Relaxed structures from a DFT study of a free-standing (111) film of 5 cation layers cut from polar orthorhombic (Pca21) Hf0.5Zr0.5O2; polar axis c, Hf and Zr in alternate planes, with 1 HCl taken up on each face per 45 Å² cell

They can include metastable forms, forms that only their symmetry keeps from distorting, and reference structures, such as a clean host or a free molecule. Many lattices were held, and may come from another functional. Learned potentials proposed many of the starting structures, and made any amorphous part.

A film (2 Cl, 2 H, 10 Hf, 40 O and 10 Zr atoms), relaxed in r2SCAN+rVV10:
64
Lattice="7.1419 0 0 3.5415 6.3552 0 0 0 30.9" pbc="T T F"
Cl 6.426 4.623 7.003
H 5.013 5.945 7.624
O 0.916 0.039 8.3
O 8.785 5.798 8.58
O 3.516 2.467 8.657
O 6.901 2.468 9.094
Hf 5.153 1.371 9.36
Zr 1.776 1.645 9.365
Hf 7.159 4.592 9.366
Zr 3.344 4.88 9.553
O 3.322 0.239 10.026
O 8.897 3.681 10.092
O 5.221 4.414 10.099
O 6.574 0.239 10.548
O 4.688 2.019 11.259
O 1.601 1.492 11.397
O 7.209 4.593 11.655
O 3.367 4.507 12.004
Zr 3.483 0.453 12.182
Zr 5.38 3.707 12.233
Hf 8.807 3.383 12.357
Hf 7.178 0.303 12.5
O 6.957 2.31 12.98
O 5.388 5.78 13.019
O 5.215 0.081 13.122
O 2.953 2.11 13.42
O 8.298 4.055 14.227
O 5.118 3.539 14.299
O 7.216 0.235 14.645
O 3.378 0.151 15.196
Zr 7.037 2.499 15.166
Hf 5.224 5.403 15.34
Zr 8.898 5.733 15.256
Hf 3.561 2.284 15.404
O 5.406 1.475 15.956
O 3.357 4.302 15.958
O 1.604 2.089 16.076
O 6.516 4.105 16.391
O 4.705 6.046 17.214
O 8.695 5.581 17.306
O 3.625 2.221 17.586
Zr 3.443 4.485 18.102
O 6.911 2.146 18.193
Hf 5.205 1.073 18.312
Zr 1.761 1.389 18.293
Hf 7.136 4.291 18.368
O 8.946 3.489 18.777
O 6.866 6.272 18.936
O 5.168 4.026 19.069
O 10.148 6.126 19.353
O 4.625 1.656 20.164
O 1.639 1.33 20.363
O 7.212 4.225 20.584
Zr 3.439 0.056 21.115
Zr 5.29 3.385 21.082
O 3.272 4.025 21.145
Hf 10.555 6.32 21.3
Hf 8.679 3.053 21.585
O 6.748 1.985 21.807
O 5.238 5.444 21.826
O 8.714 5.985 21.951
O 2.992 1.644 22.486
H 3.079 1.623 23.443
Cl 8.324 3.594 23.897

A film (2 Cl, 2 H, 10 Hf, 40 O and 10 Zr atoms), relaxed in r2SCAN+rVV10:
64
Lattice="7.1419 0 0 3.5415 6.3552 0 0 0 30.8" pbc="T T F"
Cl 6.434 4.625 7.023
H 5.022 5.947 7.646
O 0.924 0.042 8.321
O 8.797 5.797 8.597
O 3.526 2.466 8.674
O 6.911 2.468 9.117
Hf 5.164 1.371 9.375
Zr 1.788 1.646 9.387
Hf 7.171 4.592 9.385
Zr 3.352 4.884 9.573
O 3.333 0.239 10.043
O 8.909 3.681 10.111
O 5.231 4.416 10.117
O 6.578 0.238 10.571
O 4.696 2.02 11.274
O 1.61 1.49 11.418
O 7.22 4.594 11.669
O 3.379 4.507 12.026
Zr 3.496 0.453 12.2
Zr 5.393 3.706 12.238
Hf 8.816 3.384 12.382
Hf 7.184 0.303 12.526
O 6.967 2.312 12.999
O 5.4 5.777 13.045
O 5.222 0.086 13.144
O 2.965 2.11 13.438
O 8.301 4.063 14.245
O 5.133 3.528 14.31
O 7.227 0.239 14.669
O 3.378 0.157 15.24
Zr 7.038 2.505 15.189
Hf 5.232 5.386 15.335
Zr 8.907 5.731 15.305
Hf 3.589 2.294 15.413
O 5.414 1.474 15.975
O 3.377 4.3 15.973
O 1.622 2.111 16.083
O 6.525 4.112 16.41
O 4.7 6.031 17.215
O 8.724 5.558 17.337
O 3.634 2.252 17.606
Zr 1.796 1.353 18.185
O 6.945 2.148 18.184
Zr 3.461 4.489 18.153
Hf 5.221 1.094 18.393
Hf 7.107 4.299 18.413
O 6.94 6.298 18.929
O 8.948 3.472 18.967
O 5.172 4.073 19.072
O 10.088 6.118 19.4
O 1.643 1.196 20.198
O 4.662 1.723 20.245
O 7.186 4.292 20.629
Hf 8.732 2.972 21.122
Zr 3.458 0.107 21.153
O 3.277 4.092 21.208
Zr 5.32 3.431 21.354
Hf 10.553 6.323 21.35
O 6.956 2.016 21.778
O 5.255 5.525 21.811
O 8.702 6.068 22.065
O 2.706 1.697 22.42
H 3.296 2.07 23.109
Cl 4.965 3.146 23.777

A film (2 Cl, 2 H, 10 Hf, 40 O and 10 Zr atoms), relaxed in r2SCAN+rVV10:
64
Lattice="7.1419 0 0 3.5415 6.3552 0 0 0 30.8" pbc="T T F"
Cl 6.563 4.534 6.98
H 8.522 5.923 7.283
O 8.822 5.974 8.202
O 1.001 0.142 8.335
O 3.647 2.574 8.516
Zr 1.841 1.697 9.226
O 6.942 2.52 9.169
Zr 3.561 4.969 9.174
Hf 5.195 1.519 9.362
Hf 7.187 4.622 9.372
O 3.44 0.281 9.922
O 9.006 3.83 9.899
O 5.23 4.437 10.08
O 6.401 0.07 10.439
O 1.593 1.494 11.241
O 4.674 2.081 11.217
O 7.242 4.592 11.568
Zr 3.496 0.463 12.105
Zr 5.397 3.732 12.227
O 3.383 4.494 12.174
Hf 8.837 3.384 12.267
Hf 7.158 0.267 12.371
O 6.965 2.292 12.88
O 5.416 5.798 12.921
O 5.203 0.124 13.063
O 2.918 2.066 13.353
O 8.277 4.049 14.13
O 5.141 3.518 14.25
O 7.231 0.216 14.538
O 3.388 0.131 15.144
Zr 7.053 2.471 15.069
Zr 8.918 5.712 15.172
Hf 3.57 2.257 15.332
Hf 5.232 5.397 15.279
O 5.425 1.45 15.88
O 3.36 4.282 15.872
O 1.611 2.074 16.001
O 6.521 4.077 16.318
O 4.7 6.032 17.136
O 8.706 5.557 17.224
O 3.637 2.203 17.504
Zr 3.447 4.462 18.023
O 6.92 2.123 18.133
Hf 5.216 1.048 18.233
Zr 1.771 1.372 18.221
Hf 7.143 4.267 18.287
O 8.955 3.466 18.703
O 6.872 6.251 18.852
O 5.173 4.011 18.992
O 10.148 6.099 19.278
O 4.628 1.636 20.083
O 1.646 1.306 20.286
O 7.219 4.205 20.507
Zr 3.445 0.034 21.036
Zr 5.297 3.364 21.003
O 3.277 4.002 21.074
Hf 10.561 6.296 21.225
Hf 8.683 3.03 21.51
O 6.754 1.963 21.728
O 5.245 5.421 21.749
O 8.72 5.967 21.877
O 2.993 1.617 22.411
H 3.085 1.595 23.368
Cl 8.326 3.574 23.82
